Relaxed structures from a DFT study of gaseous TiCl3(OPh); name: trichloro(phenoxo)titanium

They can include metastable forms and fragments. An ion may have rearranged or come apart. Learned potentials proposed many of the starting structures.

The neutral form of TiCl3(OPh) (6 C, 3 Cl, 5 H, 1 O and 1 Ti atoms, singlet), relaxed in ωB97X-D3(BJ):
16
pbc="F F F"
Ti -1.924 1.539 2.027
Cl -0.826 2.328 3.737
Cl -3.619 0.346 2.698
Cl -2.608 3.17 0.753
C 0.794 -1.077 0.545
C 1.618 -1.664 -0.415
C 1.59 -1.22 -1.739
C 0.733 -0.179 -2.107
C -0.098 0.419 -1.16
C -0.055 -0.04 0.157
O -0.864 0.541 1.094
H 0.799 -1.407 1.586
H 2.289 -2.477 -0.123
H 2.238 -1.685 -2.486
H 0.71 0.172 -3.142
H -0.777 1.234 -1.424

The cation of TiCl3(OPh) (6 C, 3 Cl, 5 H, 1 O and 1 Ti atoms, charge +1, doublet), relaxed in ωB97X-D3(BJ):
16
pbc="F F F"
Ti -1.944 1.581 2.01
Cl -0.965 2.62 3.592
Cl -3.607 0.448 2.711
Cl -2.557 2.948 0.479
C 0.87 -1.201 0.559
C 1.625 -1.729 -0.456
C 1.534 -1.182 -1.763
C 0.67 -0.089 -2.049
C -0.096 0.457 -1.053
C -0.01 -0.092 0.278
O -0.714 0.397 1.238
H 0.905 -1.586 1.581
H 2.299 -2.568 -0.266
H 2.14 -1.61 -2.567
H 0.622 0.31 -3.065
H -0.772 1.297 -1.229

The anion of TiCl3(OPh) (6 C, 3 Cl, 5 H, 1 O and 1 Ti atoms, charge -1, doublet), relaxed in ωB97X-D3(BJ):
16
pbc="F F F"
Ti 2.233 -1.975 0.898
Cl 4.493 -2.178 1.224
Cl 1.114 -2.369 2.869
Cl 1.521 -3.492 -0.68
C -0.787 -0.485 0.076
C -1.992 0.131 -0.263
C -2.023 1.458 -0.705
C -0.821 2.167 -0.803
C 0.39 1.562 -0.467
C 0.423 0.228 -0.023
O 1.6 -0.329 0.292
H -0.765 -1.522 0.419
H -2.923 -0.44 -0.181
H -2.972 1.933 -0.969
H -0.826 3.207 -1.147
H 1.336 2.106 -0.54

The neutral form of TiCl2(OPh) (6 C, 2 Cl, 5 H, 1 O and 1 Ti atoms, doublet), relaxed in ωB97X-D3(BJ):
15
pbc="F F F"
Ti -2.772 1.977 0.539
Cl -2.866 3.976 -0.413
Cl -4.427 1.202 1.794
C -0.151 -1.048 0.705
C 0.97 -1.846 0.473
C 1.98 -1.414 -0.39
C 1.865 -0.176 -1.027
C 0.749 0.631 -0.806
C -0.253 0.186 0.06
O -1.347 0.97 0.278
H -0.951 -1.369 1.377
H 1.054 -2.814 0.974
H 2.857 -2.043 -0.566
H 2.652 0.167 -1.704
H 0.641 1.602 -1.295

The cation of TiCl2(OPh) (6 C, 2 Cl, 5 H, 1 O and 1 Ti atoms, charge +1, singlet), relaxed in ωB97X-D3(BJ):
15
pbc="F F F"
Ti -3.126 1.132 0.808
Cl -4.59 0.048 -0.29
Cl -3.371 1.204 2.92
C 0.737 0.426 0.953
C 1.995 -0.074 0.625
C 2.203 -0.701 -0.608
C 1.155 -0.836 -1.525
C -0.111 -0.342 -1.219
C -0.286 0.278 0.018
O -1.544 0.775 0.334
H 0.548 0.918 1.91
H 2.819 0.026 1.336
H 3.193 -1.091 -0.857
H 1.325 -1.328 -2.486
H -0.947 -0.434 -1.918

The anion of TiCl2(OPh) (6 C, 2 Cl, 5 H, 1 O and 1 Ti atoms, charge -1, triplet), relaxed in ωB97X-D3(BJ):
15
pbc="F F F"
Ti -2.862 1.971 0.567
Cl -3.173 4.129 -0.333
Cl -4.669 1.211 1.874
C -0.106 -1.078 0.662
C 1.02 -1.868 0.433
C 2.048 -1.427 -0.407
C 1.927 -0.174 -1.018
C 0.806 0.626 -0.796
C -0.234 0.188 0.051
O -1.296 0.941 0.265
H -0.914 -1.418 1.317
H 1.095 -2.848 0.918
H 2.93 -2.05 -0.584
H 2.722 0.19 -1.679
H 0.706 1.607 -1.269
